Relaxed structures: F-43m InAs(110) on I4/mmm Bi2O2Se(103)

4 cells of InAs(110) on 3 of Bi2O2Se(103), with [1-11] along [3-3-1]; the film is strained by −1.9% and −4.3% in the plane and +2.9% along its normal. The learned potential PET-MAD placed the film on the substrate, for up to three pairs of terminations. DFT then relaxed up to 6 Å on each side of the interface, with the rest of the substrate held and the rest of the film rigid, and the same atoms of each slab alone.

The interface (44 As, 48 Bi, 44 In, 48 O and 24 Se atoms), relaxed in r2SCAN+rVV10:
208
Lattice="-5.8267 -8.4443 0 5.8267 -8.4443 0 0 0 60.48" pbc="T T F"
O -1.971 -10.204 7.433
O 1.914 -10.204 7.433
O -0.029 -1.759 7.433
Bi -1.965 -12.443 7.962
Bi 1.919 -12.443 7.962
Bi -0.023 -3.998 7.962
Se -0.012 -14.897 8.227
Se -1.955 -6.453 8.227
Se 1.93 -6.453 8.227
Bi -3.964 -9.367 8.266
Bi -0.08 -9.367 8.266
Bi 3.804 -9.367 8.266
O -0.02 -11.511 8.771
O -1.963 -3.067 8.771
O 1.922 -3.067 8.771
O -1.952 -12.75 10.157
O 1.933 -12.75 10.157
O -0.009 -4.306 10.157
Bi -3.889 -6.596 10.56
Bi -0.004 -6.596 10.56
Bi 3.88 -6.596 10.56
Se -1.916 -9.255 10.791
Se 1.968 -9.255 10.791
Se 0.026 -0.81 10.791
Bi -0.011 -11.906 11.11
Bi -1.953 -3.462 11.11
Bi 1.931 -3.462 11.11
O -0.008 -14.091 11.578
O -1.95 -5.647 11.578
O 1.934 -5.647 11.578
O -3.885 -7.039 12.942
O 0 -7.039 12.942
O 3.885 -7.039 12.942
Bi -3.884 -9.292 13.478
Bi 0 -9.292 13.478
Bi 3.885 -9.292 13.478
Se -1.942 -11.931 13.645
Se 1.942 -11.931 13.645
Se 0 -3.487 13.645
Bi 0 -14.57 13.812
Bi -1.942 -6.126 13.812
Bi 1.942 -6.126 13.812
O 0 -16.823 14.348
O -1.942 -8.379 14.348
O 1.942 -8.379 14.348
O -3.884 -9.719 15.754
O 0 -9.719 15.754
O 3.885 -9.719 15.754
Bi 0 -11.972 16.289
Bi -1.942 -3.528 16.289
Bi 1.942 -3.528 16.289
Se -3.884 -6.167 16.457
Se 0 -6.167 16.457
Se 3.885 -6.167 16.457
Bi -1.942 -8.806 16.624
Bi 1.942 -8.806 16.624
Bi 0 -0.362 16.624
O -1.942 -11.059 17.16
O 1.942 -11.059 17.16
O 0 -2.615 17.16
O 0 -12.4 18.565
O -1.942 -3.955 18.565
O 1.942 -3.955 18.565
Bi 0 -14.653 19.101
Bi -1.942 -6.208 19.101
Bi 1.942 -6.208 19.101
Se -3.884 -8.848 19.268
Se 0 -8.848 19.268
Se 3.885 -8.848 19.268
Bi -1.942 -11.487 19.436
Bi 1.942 -11.487 19.436
Bi 0 -3.042 19.436
O -1.942 -13.74 19.971
O 1.942 -13.74 19.971
O 0 -5.295 19.971
O 0 -15.08 21.377
O -1.942 -6.636 21.377
O 1.942 -6.636 21.377
Bi -1.942 -8.889 21.912
Bi 1.942 -8.889 21.912
Bi 0 -0.444 21.912
Se 0 -11.528 22.08
Se -1.942 -3.084 22.08
Se 1.942 -3.084 22.08
Bi -3.885 -5.723 22.247
Bi 0 -5.723 22.247
Bi 3.885 -5.723 22.247
O -3.884 -7.976 22.783
O 0 -7.976 22.783
O 3.885 -7.976 22.783
O -1.943 -9.328 24.189
O 1.911 -9.307 24.159
O 0.033 -0.835 24.201
Bi -0.001 -3.039 24.61
Bi 1.895 -11.69 24.789
Bi -1.97 -11.589 24.802
Se -1.959 -5.785 24.877
Se 1.972 -5.796 24.884
Se 0.056 -14.268 24.952
Bi 0.03 -8.417 25.045
Bi 3.775 -8.36 25.018
Bi -3.859 -8.328 24.995
O -3.871 -10.662 25.55
O 3.843 -10.636 25.483
O 0.007 -10.68 25.659
O -0.104 -3.509 26.808
O -1.923 -11.966 27.105
O 1.942 -11.988 27.056
Bi -0.197 -5.633 27.329
Se 1.933 -8.462 27.534
Bi 3.803 -11.039 27.727
Bi -3.85 -11.116 27.849
Se -1.828 -8.502 27.818
Bi 0.001 -11.137 27.88
Bi 3.359 -6.119 27.897
Bi -4.201 -6.113 28.321
O 1.659 -4.857 28.289
Se 0.005 -16.872 28.355
O -1.593 -4.662 28.671
O 0.071 -13.174 29.018
In -1.645 -8.715 30.511
As -2.703 -11.058 30.598
As 2.777 -10.688 30.555
In 4.569 -8.768 30.733
As 3.215 -6.58 30.661
As -3.09 -6.589 30.824
In -1.683 -4.424 30.832
In -1.003 -13.027 30.901
As 0.026 -8.662 32.667
In 1.591 -6.591 32.744
In -4.059 -10.899 32.826
As 0.109 -4.466 32.764
In 1.681 -10.666 32.905
As 0.178 -0.39 32.918
As 0.289 -12.856 33.101
In -4.282 -6.658 33.115
In -1.198 -8.722 35.013
As 2.994 -6.617 35.006
In -1.23 -4.466 35.035
In -1.329 -12.946 35.129
As -2.764 -10.802 35.091
As 3.064 -10.806 35.107
In 4.555 -8.706 35.09
As -2.693 -6.611 35.152
As 0.14 -12.929 37.288
In -4.177 -10.819 37.288
In 1.649 -10.819 37.288
As 0.14 -8.707 37.288
In -4.177 -6.597 37.288
In 1.65 -6.597 37.288
As 0.14 -4.485 37.288
As 0.14 -0.262 37.288
In -1.264 -12.93 39.503
As -2.773 -10.818 39.503
As 3.053 -10.818 39.503
In -1.264 -8.708 39.503
In 4.563 -8.708 39.503
As -2.773 -6.596 39.503
As 3.053 -6.596 39.503
In -1.264 -4.486 39.503
As 0.14 -12.929 41.718
In -4.177 -10.819 41.718
In 1.649 -10.819 41.718
As 0.14 -8.707 41.718
In -4.177 -6.597 41.718
In 1.65 -6.597 41.718
As 0.14 -4.485 41.718
As 0.14 -0.262 41.718
In -1.264 -12.93 43.933
As -2.773 -10.818 43.934
As 3.053 -10.818 43.934
In -1.264 -8.708 43.933
In 4.563 -8.708 43.933
As -2.773 -6.596 43.934
As 3.053 -6.596 43.934
In -1.264 -4.486 43.933
As 0.14 -12.929 46.149
In -4.177 -10.819 46.149
In 1.649 -10.819 46.149
As 0.14 -8.707 46.149
In -4.177 -6.597 46.149
In 1.65 -6.597 46.149
As 0.14 -4.485 46.149
As 0.14 -0.262 46.149
In -1.291 -12.928 48.324
In -1.291 -8.706 48.324
In 4.536 -8.706 48.324
In -1.291 -4.484 48.324
As -2.806 -10.817 48.388
As 3.021 -10.817 48.388
As -2.806 -6.595 48.388
As 3.021 -6.595 48.388
As 0.143 -12.933 50.528
As 0.143 -8.711 50.528
As 0.143 -4.488 50.528
As 0.143 -0.266 50.528
In -4.166 -10.822 50.665
In 1.661 -10.822 50.665
In -4.166 -6.599 50.665
In 1.661 -6.599 50.665
In -1.716 -12.927 52.326
In -1.716 -8.705 52.326
In 4.111 -8.705 52.326
In -1.716 -4.483 52.326
As -3.019 -10.818 53.067
As 2.807 -10.818 53.067
As -3.019 -6.596 53.067
As 2.807 -6.596 53.067

The strained slab of F-43m InAs(110) alone (44 As and 44 In atoms), relaxed in r2SCAN+rVV10:
88
Lattice="-5.8267 -8.4443 0 5.8267 -8.4443 0 0 0 35.84" pbc="T T F"
As -3.02 -10.822 6.563
As 2.807 -10.822 6.562
As -3.02 -6.6 6.562
As 2.807 -6.6 6.562
In -1.719 -12.933 7.308
In -1.72 -8.711 7.309
In 4.108 -8.711 7.308
In -1.72 -4.489 7.308
In -4.169 -10.824 8.955
In 1.658 -10.823 8.954
In -4.169 -6.601 8.955
In 1.658 -6.601 8.954
As 0.135 -12.935 9.116
As 0.135 -8.712 9.116
As 0.134 -4.49 9.116
As 0.135 -0.268 9.116
As -2.822 -10.822 11.242
As 3.005 -10.822 11.242
As -2.821 -6.6 11.242
As 3.005 -6.6 11.242
In -1.302 -12.933 11.314
In -1.302 -8.711 11.314
In 4.525 -8.711 11.314
In -1.302 -4.488 11.314
As 0.133 -12.933 13.489
In -4.184 -10.822 13.489
In 1.642 -10.822 13.489
As 0.133 -8.711 13.489
In -4.184 -6.6 13.489
In 1.642 -6.6 13.489
As 0.133 -4.488 13.489
As 0.133 -0.266 13.489
In -1.271 -12.934 15.704
As -2.781 -10.822 15.704
As 3.046 -10.822 15.704
In -1.271 -8.711 15.704
In 4.556 -8.711 15.704
As -2.781 -6.599 15.704
As 3.046 -6.599 15.704
In -1.271 -4.489 15.704
As 0.133 -12.933 17.919
In -4.184 -10.822 17.919
In 1.642 -10.822 17.919
As 0.133 -8.711 17.919
In -4.184 -6.6 17.919
In 1.642 -6.6 17.919
As 0.133 -4.488 17.919
As 0.133 -0.266 17.919
In -1.271 -12.934 20.135
As -2.781 -10.822 20.135
As 3.046 -10.822 20.135
In -1.271 -8.711 20.135
In 4.556 -8.711 20.135
As -2.781 -6.599 20.135
As 3.046 -6.599 20.135
In -1.271 -4.489 20.135
As 0.133 -12.933 22.35
In -4.184 -10.822 22.35
In 1.642 -10.822 22.35
As 0.133 -8.711 22.35
In -4.184 -6.6 22.35
In 1.642 -6.6 22.35
As 0.133 -4.488 22.35
As 0.133 -0.266 22.35
In -1.298 -12.932 24.525
In -1.298 -8.71 24.525
In 4.529 -8.71 24.525
In -1.298 -4.488 24.525
As -2.813 -10.82 24.589
As 3.013 -10.82 24.589
As -2.813 -6.598 24.589
As 3.013 -6.598 24.589
As 0.136 -12.936 26.73
As 0.136 -8.714 26.73
As 0.136 -4.492 26.73
As 0.136 -0.27 26.73
In -4.173 -10.825 26.866
In 1.654 -10.825 26.866
In -4.173 -6.603 26.866
In 1.654 -6.603 26.866
In -1.723 -12.931 28.527
In -1.723 -8.708 28.527
In 4.104 -8.708 28.527
In -1.723 -4.486 28.527
As -3.027 -10.822 29.268
As 2.8 -10.822 29.268
As -3.027 -6.599 29.268
As 2.8 -6.599 29.268
